Relaxed surfaces of Mn3Co4Ga (I4/mmm)

Miller indices refer to the conventional cell with roughly a = 4.0 Å, c = 11.5 Å. A slab's termination, or an adsorbate's site, needn't be the most stable one. Unless it was free, the lattice is the bulk crystal's, which may come from another functional.

A (100) slab with Co8Ga8 beyond the crystal's formula (Co24Ga12Mn12, net moment 62.4 μB), relaxed in r2SCAN:
48
Lattice="4.0028 0 0 0 11.4168 0 0 0 24.2871" pbc="T T F"
Ga 0 0 6.915
Co 2.001 1.361 7.11
Ga 0 2.853 7.133
Co 2.001 4.28 7.104
Co 2.001 7.137 7.104
Ga 0 8.564 7.133
Co 2.001 10.056 7.11
Ga 0 5.708 7.159
Co 0 1.407 9.109
Mn 2.001 2.845 9.104
Co 0 4.255 9.137
Mn 2.001 5.708 9.121
Co 0 7.162 9.137
Mn 2.001 8.571 9.104
Co 0 10.01 9.109
Ga 2.001 0 9.254
Co 2.001 1.474 11.149
Mn 0 2.861 11.128
Co 2.001 4.24 11.128
Ga 0 5.708 11.137
Co 2.001 7.177 11.128
Mn 0 8.555 11.128
Co 2.001 9.943 11.149
Mn 0 0 11.167
Ga 2.001 0 13.15
Co 0 4.235 13.138
Mn 2.001 5.708 13.12
Co 0 7.182 13.138
Co 0 1.468 13.159
Mn 2.001 2.847 13.159
Mn 2.001 8.57 13.159
Co 0 9.948 13.159
Ga 0 5.708 15.034
Mn 0 0 15.166
Co 2.001 1.454 15.151
Mn 0 2.863 15.183
Co 2.001 4.302 15.178
Co 2.001 7.115 15.178
Mn 0 8.554 15.183
Co 2.001 9.963 15.151
Ga 2.001 0 17.128
Co 0 1.429 17.183
Ga 2.001 2.856 17.154
Co 0 4.348 17.177
Co 0 7.069 17.177
Ga 2.001 8.561 17.154
Co 0 9.988 17.183
Ga 2.001 5.708 17.372

A (100) slab with Co8Ga6Mn2 beyond the crystal's formula (Co24Ga10Mn14, net moment 72 μB), relaxed in r2SCAN:
48
Lattice="4.0028 0 0 0 11.4168 0 0 0 24.2871" pbc="T T F"
Ga 0 0.041 6.878
Mn 0 2.843 7.082
Co 2.001 4.332 7.106
Ga 0 5.692 7.146
Co 2.001 7.161 7.095
Ga 0 8.575 7.106
Co 2.001 10.081 7.105
Co 2.001 1.288 7.191
Co 0 1.407 9.072
Mn 2.001 2.85 9.096
Co 0 4.243 9.107
Mn 2.001 5.707 9.124
Co 0 7.164 9.111
Mn 2.001 8.579 9.105
Co 0 10.031 9.081
Ga 2.001 11.405 9.299
Mn 0 2.86 11.122
Co 2.001 4.239 11.13
Ga 0 5.705 11.12
Co 2.001 7.174 11.124
Mn 0 8.559 11.122
Mn 0 0.003 11.17
Co 2.001 1.476 11.163
Co 2.001 9.941 11.164
Co 0 4.232 13.124
Mn 2.001 5.706 13.117
Co 0 7.184 13.123
Ga 2.001 0.004 13.167
Co 0 1.469 13.157
Mn 2.001 2.848 13.165
Mn 2.001 8.566 13.166
Co 0 9.951 13.163
Ga 0 5.72 14.988
Mn 0 0.002 15.163
Co 2.001 1.465 15.18
Mn 0 2.858 15.191
Co 2.001 4.301 15.215
Co 2.001 7.095 15.206
Mn 0 8.546 15.182
Co 2.001 9.961 15.176
Ga 2.001 0.017 17.141
Co 0 4.421 17.096
Co 0 1.376 17.181
Mn 2.001 2.865 17.205
Co 0 7.044 17.182
Ga 2.001 8.55 17.182
Co 0 9.964 17.192
Ga 2.001 5.667 17.409

A (100) slab with Ga5Mn3 beyond the crystal's formula (Co20Ga10Mn18, net moment 81.3 μB), relaxed in r2SCAN:
48
Lattice="4.0028 0 0 0 11.4168 0 0 0 24.2871" pbc="T T F"
Ga 2.001 1.597 6.898
Ga 2.001 9.82 6.898
Mn 0 0 6.951
Mn 0 3.006 7.078
Co 2.001 4.375 7.126
Ga 0 5.708 7.131
Co 2.001 7.042 7.126
Mn 0 8.411 7.078
Co 0 1.446 9.004
Co 0 9.971 9.004
Mn 2.001 2.891 9.142
Co 0 4.274 9.126
Co 0 7.143 9.126
Mn 2.001 8.526 9.142
Ga 2.001 0 9.217
Mn 2.001 5.708 9.181
Mn 0 0 11.104
Co 2.001 1.474 11.123
Mn 0 2.865 11.125
Mn 0 8.552 11.125
Co 2.001 9.943 11.123
Co 2.001 4.256 11.167
Ga 0 5.708 11.17
Co 2.001 7.161 11.167
Ga 2.001 0 13.117
Co 0 1.453 13.12
Co 0 9.964 13.12
Mn 2.001 2.844 13.162
Co 0 4.234 13.164
Mn 2.001 5.708 13.183
Co 0 7.182 13.164
Mn 2.001 8.573 13.162
Mn 0 0 15.106
Mn 0 2.818 15.146
Ga 0 5.708 15.071
Mn 0 8.599 15.146
Co 2.001 1.434 15.161
Co 2.001 9.982 15.161
Co 2.001 4.262 15.283
Co 2.001 7.154 15.283
Ga 2.001 0 17.156
Co 0 1.333 17.162
Mn 2.001 2.702 17.209
Mn 2.001 8.714 17.209
Co 0 10.083 17.162
Mn 2.001 5.708 17.336
Ga 0 4.112 17.389
Ga 0 7.305 17.389

A (100) slab with Co2Ga8Mn6 beyond the crystal's formula (Co18Ga12Mn18, net moment 81 μB), relaxed in r2SCAN:
48
Lattice="4.0028 0 0 0 11.4168 0 0 0 24.2871" pbc="T T F"
Ga 2.001 1.438 6.902
Ga 2.001 9.809 6.9
Mn 0 11.358 6.898
Mn 0 2.907 6.958
Ga 0 5.829 7.011
Ga 2.001 4.378 7.056
Co 2.001 7.077 7.117
Mn 0 8.419 7.07
Co 0 1.429 8.941
Co 0 4.284 9.026
Co 0 9.968 8.999
Co 0 7.133 9.116
Mn 2.001 8.537 9.149
Mn 2.001 2.853 9.167
Mn 2.001 5.747 9.229
Ga 2.001 11.395 9.238
Mn 0 -0.001 11.11
Co 2.001 1.464 11.131
Mn 0 2.869 11.104
Mn 0 8.552 11.12
Co 2.001 9.945 11.135
Co 2.001 4.253 11.154
Ga 0 5.702 11.157
Co 2.001 7.167 11.169
Ga 2.001 0.007 13.13
Co 0 1.456 13.133
Co 0 9.958 13.118
Mn 2.001 2.84 13.183
Co 0 4.244 13.156
Mn 2.001 5.709 13.177
Co 0 7.181 13.152
Mn 2.001 8.574 13.168
Ga 0 5.73 15.049
Mn 0 2.856 15.12
Mn 0 8.589 15.139
Mn 0 11.378 15.058
Co 2.001 9.993 15.171
Co 2.001 1.425 15.261
Co 2.001 4.28 15.346
Co 2.001 7.157 15.288
Ga 0 1.33 17.231
Mn 2.001 8.706 17.217
Co 0 10.048 17.17
Mn 2.001 2.801 17.329
Ga 2.001 11.296 17.276
Ga 0 4.271 17.385
Mn 2.001 5.767 17.389
Ga 0 7.316 17.387

A (100) slab with Ga10Mn6 beyond the crystal's formula (Co16Ga14Mn18, net moment 79.2 μB), relaxed in r2SCAN:
48
Lattice="4.0028 0 0 0 11.4168 0 0 0 24.2871" pbc="T T F"
Ga 0 5.708 6.633
Mn 0 0 6.851
Ga 2.001 1.463 6.939
Mn 0 2.924 6.886
Mn 0 8.493 6.886
Ga 2.001 9.954 6.939
Ga 2.001 4.321 7.128
Ga 2.001 7.096 7.128
Co 0 1.446 8.929
Co 0 9.971 8.929
Co 0 4.304 8.999
Co 0 7.113 8.999
Mn 2.001 2.846 9.187
Mn 2.001 8.571 9.187
Ga 2.001 0 9.25
Mn 2.001 5.708 9.293
Mn 0 0 11.094
Co 2.001 1.464 11.141
Mn 0 2.872 11.094
Ga 0 5.708 11.14
Mn 0 8.545 11.094
Co 2.001 9.953 11.141
Co 2.001 4.247 11.176
Co 2.001 7.17 11.176
Ga 2.001 0 13.147
Co 0 1.462 13.112
Co 0 4.245 13.146
Co 0 7.172 13.146
Co 0 9.955 13.112
Mn 2.001 2.837 13.194
Mn 2.001 5.708 13.193
Mn 2.001 8.58 13.194
Mn 0 0 14.994
Ga 0 5.708 15.037
Mn 0 2.863 15.1
Mn 0 8.554 15.1
Co 2.001 1.404 15.288
Co 2.001 10.012 15.288
Co 2.001 4.263 15.358
Co 2.001 7.154 15.358
Ga 0 1.388 17.159
Ga 0 10.029 17.159
Ga 0 4.245 17.348
Ga 0 7.172 17.348
Mn 2.001 2.784 17.401
Mn 2.001 5.708 17.436
Mn 2.001 8.632 17.401
Ga 2.001 0 17.654
